Relaxed point defects in InYSe3 (I41/amd)

Each is one defect in a periodic cell, named by the atoms that it adds and removes. Nearby atoms may have rearranged, and its site needn't be the most stable one. Unless it was free, the lattice is the bulk crystal's, which may come from another functional.

In in place of one Se atom (In17Se47Y16, charge +3), loosely relaxed in r2SCAN:
80
Lattice="-8.2606 -8.2606 0 8.2606 -8.2606 0 -4.1303 -4.1303 17.3475" pbc="T T T"
In 0.02 -16.497 0.003
In -0.005 -12.335 0.031
Se 1.9 -6.26 0.021
In 0.002 -4.071 0.036
Se -6.25 -10.296 0.072
Se -1.867 -10.165 0.069
Se 1.861 -10.171 0.08
Se -2.001 -2.039 0.085
In -4.082 -10.236 1.492
In 4.084 -10.243 1.489
Se 0.013 -16.479 2.648
Se 0.004 -12.458 2.655
Se 0.006 -4.202 2.657
Y -1.933 -14.485 2.778
Y 1.948 -14.477 2.76
Se -4.084 -12.463 2.893
Y -1.964 -6.168 2.895
Y 1.971 -6.171 2.909
Se -4.167 -4.199 2.897
Se -4.106 -8.154 3.069
Se 4.115 -8.157 3.071
Se 0.003 -8.199 3.245
Se -2.105 -14.329 5.694
Se 2.106 -14.324 5.684
Y -4.077 -12.199 5.722
Y 4.081 -12.198 5.727
Se -2.331 -6.015 5.695
Se 2.336 -6.019 5.704
In 0.001 -8.679 5.791
Se -6.081 -10.274 6.04
Y -4.241 -8.18 5.95
Y 4.243 -8.186 5.952
Se 6.089 -10.273 6.05
Se -2.114 -10.185 6.264
Se 2.113 -10.185 6.267
In -0.002 -6.208 7.134
In 0.005 -14.441 7.21
Se -8.255 -12.353 8.592
Se -4.229 -12.443 8.661
Se 0.005 -12.285 8.703
In -10.283 -10.293 8.681
In -6.219 -10.293 8.669
Se -8.248 -8.323 8.655
Se -4.028 -4.168 8.667
Se -4.063 -8.376 8.788
Se 4.079 -8.39 8.791
In -2.307 -10.685 8.909
In 2.313 -10.669 8.918
In -4.11 -14.542 10.279
In -4.151 -6.267 10.275
Se -10.244 -10.359 11.307
Se -6.236 -10.37 11.296
Se -2.002 -10.326 11.434
Se 1.965 -10.307 11.438
Y -8.247 -12.32 11.454
Y -8.23 -8.414 11.531
Se -6.364 -14.557 11.622
Y -0.009 -12.333 11.582
Se -1.921 -14.499 11.668
Se 1.951 -14.457 11.702
Se -1.923 -6.253 11.659
Y -0.034 -8.405 11.801
Se -8.231 -12.509 14.339
Se -4.111 -12.501 14.3
Se 0.031 -16.462 14.405
Se -0.03 -12.538 14.422
Y -6.083 -14.48 14.538
Se -0.033 -8.175 14.537
Y -2.163 -14.546 14.559
Y -6.085 -6.211 14.601
Y -2.193 -6.136 14.58
Se -4.151 -16.479 14.738
Se -4.157 -4.181 14.705
Se -4.109 -8.189 14.751
In -8.225 -10.389 15.853
In -0.037 -10.425 15.934
In -4.139 -12.258 16.856
Se -6.119 -18.569 17.302
Se -2.126 -18.56 17.279
Se -6.046 -10.384 17.345

In in place of one Se atom (In17Se47Y16, charge +5), relaxed in r2SCAN:
80
Lattice="-8.2606 -8.2606 0 8.2606 -8.2606 0 -4.1303 -4.1303 17.3475" pbc="T T T"
Se -1.996 -10.275 0.043
Se -1.755 -1.976 0.027
Se 1.976 -10.286 0.071
In -4.209 -10.206 1.354
In 4.206 -10.207 1.352
Se 0.001 -12.581 2.587
Se -0.005 -8.086 2.628
Y 2.244 -14.151 2.737
Y -2.245 -14.151 2.752
Se -4.17 -8.066 2.897
Se 4.171 -8.07 2.904
Y -1.953 -6.127 2.85
Y 1.952 -6.135 2.866
Se -4.259 -12.292 3.002
Se -4.003 -4.035 2.996
Se 0.003 -4.063 3.147
Se -2.124 -14.508 5.576
Se -6.143 -6.247 5.567
In 0.004 -3.213 5.574
Se -2.163 -6.128 5.716
Se 2.165 -6.131 5.727
Y -4.016 -8.267 5.78
Y 4.016 -8.272 5.794
Y -3.983 -12.322 5.941
Y 3.982 -12.324 5.927
Se -2.132 -10.293 6.034
Se 2.13 -10.297 6.028
Se 6.019 -10.279 6.043
Se -6.017 -10.274 6.05
In 0 -14.465 7.159
In -0.003 -6.438 7.229
Se 0 -4.032 8.27
Se -0.01 -12.334 8.595
Se -8.267 -8.395 8.591
Se -4.084 -8.289 8.647
Se -4.162 -12.29 8.739
Se 4.156 -12.291 8.726
In -2.083 -10.378 8.712
In 2.078 -10.398 8.71
Se 0.011 -8.478 8.684
Se 4.089 -8.304 8.661
In -2.195 -18.439 8.804
In -6.062 -10.152 8.807
In -4.116 -14.456 10.223
In -4.144 -6.188 10.218
Y -8.22 -12.285 11.323
Se 2.011 -10.372 11.342
Se -2.026 -10.329 11.342
Se -10.254 -10.375 11.377
Se -6.249 -10.327 11.385
Y -0.038 -12.284 11.455
Y -8.286 -8.379 11.506
Y 0.023 -8.418 11.549
Se -1.882 -6.196 11.517
Se -6.314 -14.465 11.619
Se 1.898 -14.471 11.567
Se -1.965 -14.478 11.668
Se 4.117 -12.391 14.191
Se -8.246 -12.421 14.254
Se -4.124 -8.126 14.259
Se -0.006 -16.364 14.391
Se -0.018 -12.453 14.374
Se -0.001 -8.091 14.421
Y -6.109 -6.143 14.414
Y -2.152 -6.118 14.373
Y -6.09 -14.383 14.506
Y -2.182 -14.404 14.548
Se -4.145 -16.418 14.685
Se -4.13 -12.382 14.72
In -8.232 -10.304 15.759
In -0.034 -10.286 15.797
In 4.133 -12.239 16.725
In -4.12 -8.274 16.806
Se -6.07 -18.656 17.294
Se -2.187 -18.654 17.276
In -4.144 -16.476 17.286
In -4.148 -12.317 17.333
Se -6.067 -10.143 17.32
Se -2.206 -10.146 17.338
Se -2.352 -6.096 17.339

In in place of one Se atom (In17Se47Y16, charge -1), loosely relaxed in r2SCAN:
80
Lattice="-8.2606 -8.2606 0 8.2606 -8.2606 0 -4.1303 -4.1303 17.3475" pbc="T T T"
In -0.018 -8.235 0.005
Se 1.937 -10.305 0.063
Se -1.978 -2.065 0.066
In -4.111 -10.26 1.495
In 4.105 -10.27 1.496
Se 0.002 -16.427 2.628
Se -0.019 -12.455 2.604
Se 0.007 -4.153 2.62
Se -0.012 -8.1 2.657
Y -1.968 -14.451 2.785
Y 1.952 -14.432 2.767
Y -1.991 -6.117 2.802
Y 1.98 -6.132 2.835
Se -4.092 -12.441 2.917
Se -4.149 -8.089 2.924
Se 4.137 -8.101 2.933
Se -4.178 -4.183 2.923
Se -1.998 -10.111 5.638
Se -6.141 -6.168 5.649
Se -2.28 -5.958 5.624
Se 2.296 -5.961 5.646
Se -2.111 -14.43 5.662
Se 2.022 -10.124 5.674
Y 3.923 -12.151 5.794
Y -3.902 -12.145 5.79
Y -4.035 -8.233 5.835
Y 4.048 -8.243 5.844
Se -5.969 -10.272 5.975
Se 5.992 -10.273 5.968
In 0.002 -6.401 7.056
In 0.011 -14.542 7.192
In -0.023 -9.25 7.423
Se 0.006 -4.13 8.481
In -6.176 -10.369 8.604
Se -8.254 -8.457 8.601
In -2.064 -2.114 8.596
Se -3.985 -12.231 8.702
Se 3.994 -12.227 8.703
Se -4.129 -8.307 8.698
Se 4.136 -8.32 8.702
Se 0.008 -12.578 8.829
In 2.032 -10.328 9.135
In -2.041 -10.332 9.168
In -4.079 -14.445 10.14
In -4.184 -6.175 10.145
Y -8.261 -12.38 11.31
Se -10.256 -10.422 11.256
Se -6.262 -10.421 11.261
Y -8.261 -8.462 11.466
Se -6.329 -14.579 11.559
Y 0.004 -12.428 11.615
Se -1.93 -6.322 11.561
Se -1.985 -14.576 11.711
Y 0.007 -8.564 11.724
Se -6.275 -6.32 11.719
Se -1.975 -10.471 11.841
Se 1.976 -10.473 11.827
Se -8.267 -12.473 14.25
Se -0.013 -16.468 14.346
Y -6.091 -14.399 14.472
Se 0.001 -12.599 14.508
Se 0.005 -8.125 14.479
Y -2.169 -6.158 14.476
Y -2.175 -14.493 14.57
Y -6.097 -6.254 14.578
Se -4.175 -16.434 14.684
Se -4.11 -12.469 14.68
Se -4.091 -8.187 14.701
Se -4.159 -4.23 14.667
In -8.263 -10.371 15.812
In -0.006 -10.369 15.852
Se -6.1 -18.598 17.273
Se -2.167 -18.58 17.251
In -4.178 -16.505 17.321
Se -6.117 -14.401 17.342
In -12.37 -12.399 17.326
Se -6.119 -10.312 17.275
Se -2.15 -10.325 17.305
In -4.093 -8.244 17.338
Se -2.119 -6.163 17.344

In in place of one Se atom (In17Se47Y16, charge -3), relaxed in r2SCAN:
80
Lattice="-8.2606 -8.2606 0 8.2606 -8.2606 0 -4.1303 -4.1303 17.3475" pbc="T T T"
In 0.006 -16.495 0.007
Se -1.973 -10.273 0.011
In -0.023 -8.194 0.03
Se 1.963 -6.188 0.011
In 0.033 -4.138 0.025
Se 1.991 -2.036 0.01
Se 1.937 -10.296 0.071
Se -1.977 -2.067 0.074
In -4.115 -10.268 1.477
In 4.106 -10.276 1.499
Se -0.019 -12.42 2.645
Se -0.007 -16.451 2.67
Se -0.025 -8.121 2.701
Se -0.006 -4.128 2.674
Y -1.952 -14.439 2.805
Y 1.927 -14.431 2.8
Y -1.987 -6.115 2.845
Se -4.104 -12.448 2.922
Se -4.159 -8.081 2.918
Se 4.133 -8.094 2.948
Y 1.955 -6.13 2.863
Se 4.068 -12.441 2.961
Se -2.021 -10.117 5.617
Se -2.126 -14.411 5.685
Se 1.982 -10.098 5.722
Se -6.145 -6.161 5.681
Se -2.322 -5.972 5.669
Se 2.306 -5.984 5.675
Y -3.934 -12.115 5.8
Y 3.911 -12.124 5.846
Y -4.068 -8.275 5.827
Se -6.048 -10.275 5.915
Se 6.026 -10.291 5.892
Y 4.073 -8.262 5.86
In -0.015 -6.432 7.074
In -0.004 -14.513 7.235
In 0.001 -9.281 7.487
Se 0.016 -4.134 8.5
In -6.164 -10.341 8.573
Se -8.259 -8.455 8.605
In -2.036 -2.179 8.564
Se -3.99 -16.605 8.7
Se -3.971 -12.145 8.678
Se 3.989 -12.124 8.724
Se -4.138 -8.356 8.677
Se 0.069 -12.509 8.799
In -2.072 -10.25 9.151
In 2.147 -10.107 9.262
In -4.077 -14.4 10.129
In -4.175 -6.155 10.133
Se -6.27 -10.408 11.25
Se -10.233 -10.42 11.269
Y -8.257 -12.39 11.354
Y -8.266 -8.431 11.487
Se -6.322 -14.565 11.59
Y 0.037 -12.408 11.596
Se -1.91 -6.327 11.577
Se -1.954 -14.533 11.711
Se -6.288 -6.31 11.727
Se -1.957 -10.434 11.805
Y 0.052 -8.528 11.758
Se 2.032 -10.451 11.927
Se -8.267 -12.524 14.264
Se -0.017 -16.427 14.354
Y -2.18 -14.475 14.547
Y -6.089 -14.404 14.477
Se 0 -12.631 14.478
Se 0.003 -8.072 14.484
Y -2.178 -6.167 14.459
Y -6.101 -6.248 14.566
Se -4.164 -16.452 14.702
Se -4.118 -12.432 14.703
Se -4.101 -8.212 14.725
Se -4.156 -4.205 14.696
In -8.265 -10.367 15.79
In -0.011 -10.369 15.817
Se -6.091 -18.586 17.319
Se -2.179 -18.577 17.306
In -4.151 -16.529 17.344
Se -6.117 -10.295 17.336

In in place of one Se atom (In17Se47Y16, charge +2, atomic moments summing to 0.6 μB), relaxed in r2SCAN:
80
Lattice="-8.2606 -8.2606 0 8.2606 -8.2606 0 -4.1303 -4.1303 17.3475" pbc="T T T"
Se -1.948 -10.317 0.047
Se 1.948 -10.319 0.046
Se -1.825 -1.882 0.055
Se 1.827 -1.89 0.052
In -4.158 -10.251 1.408
In 4.157 -10.254 1.411
Se -0.003 -12.634 2.632
Se -0.001 -8.19 2.629
Se -0.003 -4.152 2.699
Y -2.211 -14.274 2.815
Y 2.203 -14.275 2.816
Y -1.957 -6.224 2.853
Y 1.953 -6.221 2.852
Se -4.234 -12.414 2.98
Se -4.17 -8.126 2.982
Se 4.166 -8.124 2.984
Se -4.029 -4.161 2.98
In -8.268 -9.677 4.044
Se -2.15 -14.472 5.642
Se -6.109 -6.214 5.643
Se -2.155 -6.188 5.713
Se 2.16 -6.183 5.711
Y -4.12 -12.311 5.904
Y 4.121 -12.319 5.898
Y -4.098 -8.338 5.876
Y 4.096 -8.337 5.877
Se -6.136 -10.322 5.983
Se -2.165 -10.333 6.035
Se 2.166 -10.337 6.031
Se 6.131 -10.325 5.974
In 0.001 -14.423 7.181
In 0.004 -6.2 7.212
Se -8.266 -12.263 8.622
Se -0.009 -12.283 8.625
Se -8.275 -8.366 8.608
Se 0.004 -8.368 8.629
Se -4.155 -12.293 8.731
Se 4.151 -12.311 8.723
In -10.315 -10.32 8.733
In -6.218 -10.316 8.74
In -2.073 -10.313 8.7
In 2.073 -10.329 8.689
Se -4.165 -8.357 8.717
Se 4.157 -8.351 8.716
In -4.136 -14.457 10.202
In -4.133 -6.207 10.209
Se 2.012 -10.351 11.33
Se -1.993 -10.331 11.346
Se -10.277 -10.346 11.377
Se -6.286 -10.328 11.382
Y -8.27 -12.294 11.493
Y -0.003 -12.294 11.479
Y -8.296 -8.386 11.478
Y 0.027 -8.395 11.482
Se 1.926 -14.492 11.616
Se -1.93 -6.239 11.615
Se -6.304 -14.463 11.656
Se -1.969 -14.458 11.655
Se -4.129 -4.229 14.189
Se -0.025 -16.432 14.385
Se -8.28 -12.534 14.389
Se 0.014 -12.528 14.381
Se 0.022 -8.175 14.387
Y -6.077 -14.456 14.532
Y -2.187 -14.455 14.532
Y -6.091 -6.258 14.485
Y -2.173 -6.264 14.483
Se -4.132 -16.484 14.7
Se -4.132 -12.434 14.688
Se -4.133 -8.234 14.685
In -8.247 -10.358 15.818
In -0.02 -10.361 15.821
In 4.133 -12.234 16.717
Se -6.069 -18.658 17.316
Se -2.196 -18.659 17.319
In -4.135 -16.488 17.327
In -4.128 -12.327 17.316
Se -6.123 -10.259 17.337
Se -2.144 -10.256 17.339
In -4.137 -8.184 17.326

In in place of one Se atom (In17Se47Y16, charge +4, atomic moments summing to 0.7 μB), loosely relaxed in r2SCAN:
80
Lattice="-8.2606 -8.2606 0 8.2606 -8.2606 0 -4.1303 -4.1303 17.3475" pbc="T T T"
Se -1.969 -10.28 0.025
Se -1.739 -1.978 0.023
Se 1.95 -10.291 0.053
In -4.193 -10.203 1.356
In 4.196 -10.203 1.353
Se -0.002 -12.594 2.583
Se -0.007 -8.108 2.626
Y -2.25 -14.166 2.747
Y 2.243 -14.168 2.733
Y -1.929 -6.114 2.843
Se -4.145 -8.041 2.909
Se 4.141 -8.04 2.915
Y 1.924 -6.121 2.862
Se -4.262 -12.313 3.007
Se -4.005 -4.061 3.002
Se 0.002 -4.03 3.139
Se -2.121 -14.5 5.581
Se -6.136 -6.24 5.573
In 0 -3.212 5.575
Se -2.155 -6.127 5.722
Se 2.166 -6.131 5.733
Y -4.021 -8.259 5.778
Y 4.026 -8.262 5.786
Y -3.989 -12.32 5.934
Y 3.993 -12.323 5.917
Se -2.131 -10.29 6.034
Se 2.133 -10.294 6.036
Se -6.019 -10.274 6.061
Se 6.02 -10.278 6.053
In 0.006 -14.465 7.165
In 0.002 -6.419 7.241
Se -0.008 -4.006 8.301
Se -0.018 -12.323 8.604
Se -8.277 -8.404 8.605
Se -4.164 -12.29 8.742
Se 4.148 -12.297 8.729
In -2.086 -10.375 8.714
In 2.071 -10.393 8.711
Se 0.003 -8.473 8.69
Se -4.095 -8.292 8.653
Se 4.093 -8.305 8.663
In -2.194 -18.455 8.814
In -6.079 -10.16 8.811
In -4.118 -14.459 10.22
In -4.145 -6.192 10.224
Y -8.227 -12.287 11.338
Se 2.007 -10.368 11.344
Se -2.023 -10.33 11.349
Se -10.257 -10.37 11.393
Se -6.26 -10.324 11.391
Y -0.035 -12.287 11.463
Y -8.291 -8.37 11.515
Se -1.881 -6.197 11.514
Se -6.318 -14.463 11.611
Se 1.893 -14.471 11.563
Y 0.021 -8.411 11.551
Se -1.966 -14.473 11.661
Se 4.126 -12.384 14.166
Se -4.112 -8.144 14.244
Se -8.243 -12.438 14.253
Se -0.004 -16.357 14.391
Se -0.012 -12.469 14.371
Se 0.005 -8.087 14.415
Y -6.091 -6.15 14.42
Y -2.155 -6.125 14.384
Y -6.075 -14.387 14.503
Y -2.191 -14.407 14.546
Se -4.141 -16.434 14.668
Se -4.127 -12.371 14.703
In -8.233 -10.309 15.762
In -0.033 -10.293 15.8
In 4.133 -12.249 16.707
In -4.117 -8.267 16.801
Se -6.076 -18.657 17.286
Se -2.181 -18.66 17.27
In -4.14 -16.475 17.28
In -4.146 -12.323 17.328
Se -6.07 -10.148 17.305
Se -2.202 -10.146 17.328
Se -2.351 -6.097 17.334
